Relaxed structures from a DFT study of Pt on Si's site at the 90° Shockley partial in Si (Fd-3m)

They can include metastable forms and reference structures, such as a clean host or a free molecule. Learned potentials proposed many of the starting structures, and made any amorphous part.

The defect in the dipole's cell (PtSi575), relaxed in r2SCAN:
576
Lattice="18.8602 -18.9094 0.0129 21.0645 18.9094 -0.0214 0 0 15.3992" pbc="T T T"
Si 19.64 -16.148 0.028
Si 21.829 -15.346 0.025
Si 15.066 -13.002 0.022
Si 21.74 -12.987 0.016
Si 17.288 -12.205 0.022
Si 23.926 -12.155 0.011
Si 10.55 -9.871 0.021
Si 17.26 -9.839 0.015
Si 23.904 -9.811 0.004
Si 19.486 -9.052 0.011
Si 19.519 -6.691 0.008
Si 8.259 -5.886 0.014
Si 15.07 -5.896 0.005
Si 21.748 -5.901 0.002
Si 28.355 -5.902 0.002
Si 34.785 -3.611 0.012
Si 8.184 -3.512 0.003
Si 15.168 -3.529 0.002
Si 21.856 -3.541 0
Si 3.678 -2.759 0.027
Si 17.443 -2.754 0
Si 17.742 -0.405 0.008
Si 36.654 -0.417 0.018
Si 34.398 0.348 0.015
Si 1.081 0.398 0.045
Si 20.262 2.748 0.001
Si 34 2.702 0.032
Si 7.34 2.792 0.004
Si 13.744 2.897 0.013
Si 29.342 3.404 0.047
Si 22.514 3.541 0
Si 36.214 3.542 0.016
Si 15.953 3.61 0.003
Si 29.37 5.809 0.024
Si 16.014 5.946 0.005
Si 22.619 5.9 0.001
Si 31.611 6.635 0.008
Si 18.225 6.713 0
Si 24.865 6.673 0.005
Si 24.894 9.04 0.005
Si 18.246 9.06 0.005
Si 13.842 9.84 0.02
Si 27.13 9.821 0.017
Si 20.454 9.85 0
Si 20.419 12.206 0.002
Si 27.104 12.199 0.006
Si 16.007 12.96 0.003
Si 22.629 12.994 0.001
Si 22.534 15.353 0.003
Si 18.089 16.135 0.009
Si 30.593 -2.678 0.074
Si 3.347 -0.399 0.09
Si 7.63 0.428 0.076
Si 13.814 12.177 0.051
Si 13.349 0.615 0.26
Pt 31.314 -0.481 0.606
Si 11.135 0.618 1.255
Si 11.719 -3.425 1.807
Si 23.336 0.386 1.848
Si 10.578 2.87 1.759
Si 18.423 -12.987 1.944
Si 25.026 -12.955 1.922
Si 13.903 -12.25 1.948
Si 20.63 -12.196 1.939
Si 13.896 -9.859 1.935
Si 20.598 -9.84 1.932
Si 27.189 -9.81 1.9
Si 16.135 -9.059 1.942
Si 29.405 -9.079 1.916
Si 9.432 -9.046 1.947
Si 22.807 -9.041 1.93
Si 29.4 -6.755 1.917
Si 16.168 -6.684 1.941
Si 22.837 -6.691 1.924
Si 9.435 -6.64 1.933
Si 18.415 -5.905 1.934
Si 25.053 -5.909 1.915
Si 11.686 -5.825 1.871
Si 25.148 -3.561 1.911
Si 18.52 -3.541 1.935
Si 27.37 -2.8 1.932
Si 14.057 -2.7 1.906
Si 20.773 -2.75 1.921
Si 33.314 -0.571 1.914
Si 27.728 -0.466 1.855
Si 21.058 -0.399 1.904
Si 37.702 0.404 1.936
Si 23.627 2.736 1.911
Si 4.076 2.762 1.939
Si 16.967 2.759 1.931
Si 19.194 3.548 1.927
Si 25.923 3.48 1.907
Si 6.227 3.611 1.907
Si 12.712 3.734 1.918
Si 32.73 5.807 1.935
Si 19.297 5.903 1.925
Si 25.992 5.858 1.917
Si 12.734 6.042 1.925
Si 14.947 6.748 1.929
Si 21.522 6.697 1.924
Si 8.343 6.775 1.858
Si 28.27 9.019 1.939
Si 14.949 9.077 1.938
Si 21.555 9.057 1.927
Si 23.781 9.844 1.926
Si 17.15 9.853 1.928
Si 17.113 12.196 1.931
Si 23.755 12.209 1.928
Si 19.306 12.99 1.929
Si 25.979 13.005 1.93
Si 19.207 15.341 1.928
Si 21.393 16.144 1.925
Si 21.076 18.503 1.937
Si 16.321 -16.144 1.954
Si 18.523 -15.344 1.953
Si 31.571 -5.937 1.985
Si 31.541 -3.579 2.033
Si 4.833 -3.537 1.955
Si 33.747 -2.863 1.976
Si 7.056 -2.707 1.961
Si 14.529 -0.371 2.006
Si 4.478 0.414 2.009
Si 16.747 0.404 1.954
Si 30.441 2.599 2.005
Si 32.753 3.398 1.95
Si 28.255 6.616 1.958
Si 6.792 -0.34 2.111
Si 29.973 0.241 2.357
Si 11.233 -0.341 3.463
Si 26.577 0.351 3.733
Si 9.468 3.687 3.694
Si 26.09 -9.066 3.833
Si 26.095 -6.739 3.841
Si 12.792 -6.632 3.827
Si 28.31 -6.035 3.845
Si 21.75 -5.901 3.848
Si 21.856 -3.546 3.84
Si 24.086 -2.758 3.831
Si 10.658 -2.648 3.755
Si 24.338 -0.408 3.794
Si 36.623 -0.41 3.842
Si 34.347 0.369 3.799
Si 20.274 2.749 3.847
Si 13.685 2.785 3.823
Si 22.526 3.539 3.835
Si 22.63 5.903 3.842
Si 9.45 6.012 3.76
Si 18.207 6.691 3.848
Si 24.878 6.679 3.838
Si 11.642 6.781 3.845
Si 18.236 9.041 3.848
Si 11.636 9.102 3.848
Si 24.911 9.056 3.845
Si 27.146 12.248 3.85
Si 22.518 15.342 3.85
Si 19.646 -16.146 3.879
Si 21.832 -15.342 3.876
Si 15.074 -13.001 3.869
Si 21.734 -12.991 3.865
Si 17.295 -12.207 3.868
Si 23.927 -12.192 3.857
Si 10.548 -9.872 3.869
Si 17.267 -9.843 3.862
Si 23.891 -9.849 3.852
Si 19.491 -9.056 3.857
Si 12.777 -9.032 3.851
Si 19.525 -6.696 3.853
Si 15.054 -5.869 3.863
Si 8.322 -5.806 3.867
Si 28.335 -3.729 3.85
Si 34.822 -3.617 3.901
Si 15.127 -3.491 3.867
Si 8.31 -3.39 3.858
Si 3.654 -2.767 3.871
Si 17.421 -2.74 3.86
Si 3.332 -0.406 3.878
Si 17.725 -0.391 3.913
Si 1.098 0.404 3.861
Si 13.43 0.427 3.898
Si 19.998 0.397 3.858
Si 27.005 2.683 3.861
Si 34.005 2.723 3.86
Si 7.295 2.894 3.858
Si 36.224 3.545 3.854
Si 15.901 3.558 3.851
Si 29.369 5.794 3.903
Si 15.991 5.911 3.852
Si 31.611 6.633 3.863
Si 13.846 9.847 3.859
Si 20.445 9.839 3.852
Si 27.151 9.854 3.854
Si 13.826 12.18 3.877
Si 20.412 12.195 3.852
Si 16.021 12.956 3.87
Si 22.619 12.985 3.851
Si 18.112 16.146 3.857
Si 30.464 -2.853 4.015
Si 29.348 3.379 3.96
Si 7.702 0.604 4.127
Si 29.921 -0.612 4.593
Si 9.906 0.608 5.126
Si 27.697 -0.615 5.528
Si 10.445 2.853 5.627
Si 11.709 -3.434 5.74
Si 23.318 0.4 5.738
Si 12.658 3.588 5.75
Si 8.356 6.749 5.711
Si 16.308 -16.151 5.806
Si 18.514 -15.353 5.805
Si 18.417 -12.994 5.797
Si 25.023 -12.944 5.795
Si 13.944 -12.203 5.793
Si 20.625 -12.205 5.792
Si 13.917 -9.828 5.776
Si 20.589 -9.85 5.786
Si 27.194 -9.827 5.754
Si 22.796 -9.058 5.776
Si 29.4 -9.063 5.787
Si 9.429 -9.05 5.793
Si 16.152 -9.045 5.784
Si 16.181 -6.678 5.778
Si 22.817 -6.712 5.775
Si 29.399 -6.741 5.791
Si 9.433 -6.648 5.79
Si 31.603 -5.996 5.831
Si 18.426 -5.903 5.777
Si 25.028 -5.942 5.766
Si 11.68 -5.832 5.766
Si 4.818 -3.554 5.787
Si 25.089 -3.607 5.765
Si 18.534 -3.544 5.772
Si 27.298 -2.897 5.754
Si 33.713 -2.794 5.802
Si 7.026 -2.71 5.775
Si 14.017 -2.694 5.816
Si 20.785 -2.749 5.766
Si 21.074 -0.4 5.77
Si 33.449 -0.429 5.778
Si 4.315 0.407 5.832
Si 16.59 0.411 5.838
Si 37.73 0.402 5.756
Si 4.078 2.772 5.789
Si 16.954 2.754 5.778
Si 23.606 2.75 5.766
Si 19.189 3.541 5.769
Si 25.883 3.519 5.762
Si 32.865 3.515 5.807
Si 6.235 3.63 5.803
Si 12.702 5.933 5.755
Si 19.295 5.9 5.772
Si 25.976 5.886 5.77
Si 32.787 5.886 5.787
Si 28.234 6.649 5.797
Si 14.912 6.707 5.772
Si 21.523 6.688 5.768
Si 21.555 9.048 5.773
Si 28.261 9.039 5.782
Si 14.931 9.05 5.781
Si 17.144 9.816 5.776
Si 23.781 9.832 5.771
Si 17.121 12.156 5.779
Si 23.75 12.197 5.772
Si 19.306 12.986 5.778
Si 25.972 12.99 5.774
Si 19.219 15.343 5.78
Si 21.407 16.145 5.78
Si 21.123 18.51 5.774
Si 31.584 -3.675 5.878
Si 6.525 -0.374 5.888
Si 14.267 -0.332 5.943
Si 30.646 2.674 5.892
Si 31.266 0.375 6.199
Si 9.812 -0.373 7.312
Si 26.745 0.335 7.514
Si 10.407 -2.681 7.598
Si 24.435 -0.409 7.622
Si 9.463 3.675 7.587
Si 9.441 5.998 7.638
Si 19.643 -16.149 7.732
Si 21.83 -15.347 7.727
Si 15.073 -12.995 7.724
Si 21.739 -12.99 7.717
Si 17.294 -12.201 7.723
Si 23.923 -12.161 7.712
Si 10.549 -9.865 7.722
Si 17.262 -9.836 7.715
Si 23.898 -9.819 7.705
Si 12.785 -9.052 7.702
Si 19.487 -9.051 7.711
Si 26.105 -9.038 7.679
Si 12.814 -6.666 7.677
Si 19.518 -6.69 7.707
Si 26.126 -6.699 7.69
Si 8.258 -5.885 7.714
Si 15.07 -5.894 7.705
Si 21.745 -5.901 7.7
Si 28.339 -5.933 7.71
Si 28.384 -3.588 7.713
Si 34.813 -3.636 7.699
Si 8.183 -3.511 7.703
Si 15.169 -3.528 7.701
Si 21.849 -3.542 7.698
Si 3.681 -2.76 7.729
Si 17.443 -2.753 7.697
Si 24.083 -2.753 7.685
Si 17.743 -0.403 7.703
Si 36.731 -0.411 7.699
Si 19.984 0.399 7.678
Si 34.522 0.369 7.672
Si 20.261 2.749 7.696
Si 27.02 2.692 7.657
Si 34.02 2.706 7.735
Si 7.338 2.79 7.703
Si 13.744 2.898 7.712
Si 29.329 3.434 7.736
Si 22.512 3.542 7.692
Si 36.228 3.55 7.721
Si 15.952 3.613 7.7
Si 29.361 5.829 7.717
Si 22.618 5.901 7.697
Si 16.012 5.95 7.701
Si 31.608 6.644 7.707
Si 11.645 6.74 7.677
Si 18.226 6.711 7.7
Si 24.863 6.674 7.698
Si 24.892 9.042 7.701
Si 11.643 9.061 7.682
Si 18.247 9.056 7.705
Si 13.849 9.823 7.714
Si 20.456 9.848 7.699
Si 27.13 9.82 7.712
Si 13.829 12.153 7.742
Si 20.422 12.203 7.702
Si 27.103 12.198 7.703
Si 16.022 12.939 7.695
Si 22.631 12.992 7.701
Si 22.538 15.351 7.705
Si 18.108 16.133 7.703
Si 30.599 -2.856 7.833
Si 3.354 -0.4 7.797
Si 1.093 0.398 7.758
Si 7.626 0.427 7.777
Si 13.35 0.615 7.96
Si 31.151 -0.62 8.357
Si 11.136 0.617 8.954
Si 33.331 -0.612 9.418
Si 11.72 -3.424 9.507
Si 27.58 -0.428 9.543
Si 23.306 0.392 9.548
Si 10.579 2.869 9.459
Si 18.422 -12.99 9.646
Si 25.023 -12.961 9.622
Si 13.895 -12.257 9.646
Si 20.629 -12.198 9.64
Si 13.892 -9.864 9.634
Si 20.596 -9.842 9.633
Si 27.185 -9.822 9.6
Si 16.131 -9.063 9.642
Si 29.403 -9.1 9.617
Si 9.43 -9.044 9.648
Si 22.803 -9.043 9.63
Si 29.398 -6.782 9.618
Si 16.165 -6.686 9.641
Si 22.831 -6.693 9.624
Si 9.435 -6.639 9.634
Si 18.412 -5.906 9.634
Si 25.045 -5.911 9.614
Si 11.686 -5.824 9.572
Si 25.133 -3.559 9.611
Si 18.516 -3.542 9.634
Si 33.749 -2.903 9.64
Si 20.766 -2.751 9.62
Si 27.348 -2.788 9.633
Si 14.058 -2.699 9.606
Si 21.039 -0.399 9.602
Si 23.616 2.74 9.608
Si 4.075 2.759 9.642
Si 16.968 2.761 9.63
Si 32.729 3.381 9.643
Si 19.196 3.547 9.627
Si 25.908 3.492 9.603
Si 6.226 3.606 9.608
Si 12.713 3.732 9.618
Si 32.719 5.797 9.629
Si 19.297 5.902 9.626
Si 25.985 5.867 9.615
Si 12.735 6.04 9.626
Si 14.949 6.744 9.63
Si 21.523 6.695 9.624
Si 8.341 6.766 9.559
Si 28.266 9.024 9.639
Si 14.952 9.072 9.641
Si 21.555 9.056 9.628
Si 17.153 9.848 9.63
Si 23.781 9.841 9.627
Si 17.117 12.189 9.633
Si 23.754 12.207 9.63
Si 19.309 12.988 9.629
Si 25.979 13.003 9.631
Si 19.211 15.338 9.629
Si 21.396 16.142 9.628
Si 21.078 18.5 9.649
Si 16.323 -16.149 9.659
Si 18.524 -15.346 9.656
Si 31.593 -6.026 9.702
Si 4.833 -3.539 9.658
Si 7.056 -2.708 9.662
Si 14.533 -0.37 9.705
Si 4.476 0.412 9.718
Si 16.753 0.405 9.654
Si 37.706 0.4 9.65
Si 30.375 2.649 9.72
Si 28.248 6.625 9.657
Si 31.578 -3.708 9.752
Si 6.791 -0.341 9.815
Si 29.772 0.347 9.938
Si 11.235 -0.341 11.162
Si 34.233 0.326 11.44
Si 26.495 0.374 11.442
Si 9.469 3.684 11.395
Si 26.085 -9.074 11.532
Si 26.085 -6.748 11.537
Si 12.791 -6.634 11.527
Si 28.299 -6.05 11.536
Si 21.743 -5.905 11.548
Si 28.319 -3.746 11.535
Si 21.844 -3.55 11.54
Si 24.068 -2.758 11.531
Si 10.659 -2.648 11.455
Si 24.283 -0.404 11.505
Si 36.55 -0.421 11.518
Si 20.274 2.748 11.55
Si 33.977 2.693 11.546
Si 13.686 2.786 11.524
Si 22.526 3.538 11.54
Si 36.202 3.526 11.55
Si 22.629 5.902 11.545
Si 9.45 6.009 11.461
Si 24.877 6.678 11.543
Si 11.642 6.775 11.547
Si 24.91 9.055 11.548
Si 19.643 -16.149 11.582
Si 21.83 -15.345 11.578
Si 15.06 -13.017 11.567
Si 21.732 -12.994 11.565
Si 17.284 -12.217 11.568
Si 23.924 -12.197 11.557
Si 10.546 -9.877 11.568
Si 17.26 -9.852 11.561
Si 23.886 -9.854 11.551
Si 19.485 -9.062 11.558
Si 12.774 -9.035 11.551
Si 19.519 -6.701 11.553
Si 15.053 -5.87 11.564
Si 8.322 -5.806 11.568
Si 34.815 -3.615 11.59
Si 15.127 -3.492 11.568
Si 8.31 -3.39 11.559
Si 3.652 -2.769 11.574
Si 17.421 -2.741 11.562
Si 3.325 -0.408 11.588
Si 17.726 -0.39 11.617
Si 1.086 0.4 11.576
Si 13.434 0.428 11.598
Si 20 0.397 11.568
Si 26.975 2.697 11.561
Si 7.296 2.893 11.559
Si 15.903 3.558 11.552
Si 29.352 5.812 11.612
Si 15.992 5.911 11.555
Si 31.603 6.626 11.562
Si 18.208 6.692 11.551
Si 18.235 9.043 11.554
Si 11.637 9.095 11.551
Si 13.853 9.824 11.574
Si 20.444 9.839 11.554
Si 27.151 9.853 11.558
Si 13.837 12.148 11.604
Si 20.41 12.195 11.556
Si 27.147 12.247 11.552
Si 16.018 12.955 11.566
Si 22.618 12.984 11.554
Si 22.515 15.341 11.554
Si 18.104 16.145 11.552
Si 30.458 -2.9 11.666
Si 29.31 3.411 11.671
Si 7.705 0.603 11.828
Si 29.863 -0.654 12.08
Si 9.909 0.608 12.826
Si 27.688 -0.619 13.167
Si 10.447 2.853 13.327
Si 11.71 -3.435 13.44
Si 27.286 -2.896 13.433
Si 8.356 6.75 13.411
Si 16.291 -16.158 13.502
Si 18.501 -15.36 13.503
Si 18.409 -13.001 13.496
Si 25.023 -12.943 13.495
Si 13.927 -12.224 13.49
Si 20.619 -12.21 13.491
Si 20.585 -9.854 13.486
Si 13.907 -9.843 13.475
Si 27.193 -9.826 13.453
Si 9.429 -9.052 13.494
Si 16.144 -9.055 13.484
Si 22.793 -9.06 13.476
Si 29.398 -9.062 13.485
Si 16.177 -6.685 13.478
Si 22.814 -6.714 13.474
Si 29.393 -6.74 13.486
Si 9.433 -6.65 13.489
Si 31.591 -5.987 13.535
Si 18.423 -5.907 13.477
Si 25.024 -5.943 13.462
Si 11.68 -5.833 13.465
Si 4.818 -3.554 13.488
Si 25.081 -3.608 13.458
Si 18.532 -3.547 13.474
Si 20.783 -2.751 13.471
Si 33.693 -2.804 13.488
Si 7.026 -2.71 13.475
Si 14.018 -2.694 13.516
Si 33.352 -0.457 13.471
Si 21.074 -0.402 13.486
Si 4.318 0.407 13.532
Si 16.591 0.41 13.541
Si 23.318 0.399 13.468
Si 37.652 0.387 13.456
Si 23.604 2.749 13.475
Si 4.079 2.772 13.489
Si 16.955 2.753 13.48
Si 19.191 3.54 13.472
Si 25.88 3.517 13.478
Si 32.828 3.467 13.499
Si 6.236 3.63 13.503
Si 12.659 3.587 13.451
Si 12.703 5.933 13.458
Si 19.295 5.9 13.474
Si 25.975 5.884 13.479
Si 32.767 5.852 13.482
Si 14.914 6.703 13.48
Si 21.524 6.688 13.471
Si 28.233 6.651 13.512
Si 14.933 9.044 13.496
Si 21.555 9.048 13.475
Si 28.26 9.039 13.49
Si 17.14 9.825 13.48
Si 23.781 9.831 13.474
Si 17.111 12.169 13.485
Si 23.75 12.196 13.474
Si 19.299 12.99 13.48
Si 25.972 12.99 13.475
Si 19.206 15.348 13.483
Si 21.395 16.146 13.482
Si 21.075 18.507 13.476
Si 31.553 -3.657 13.57
Si 6.527 -0.375 13.588
Si 14.267 -0.332 13.644
Si 30.593 2.619 13.582
Si 31.103 0.254 13.764
Si 9.814 -0.373 15.011
Si 26.83 0.31 15.226
Si 10.408 -2.682 15.298
Si 24.487 -0.414 15.331
Si 9.464 3.678 15.286
Si 9.441 6.002 15.338
Si 12.784 -9.055 15.401
Si 26.113 -9.024 15.377
Si 12.814 -6.669 15.376
Si 26.138 -6.679 15.386
Si 28.412 -3.542 15.385
Si 24.093 -2.753 15.387
Si 19.983 0.398 15.388
Si 27.035 2.675 15.363
Si 11.645 6.746 15.377
Si 11.641 9.069 15.383
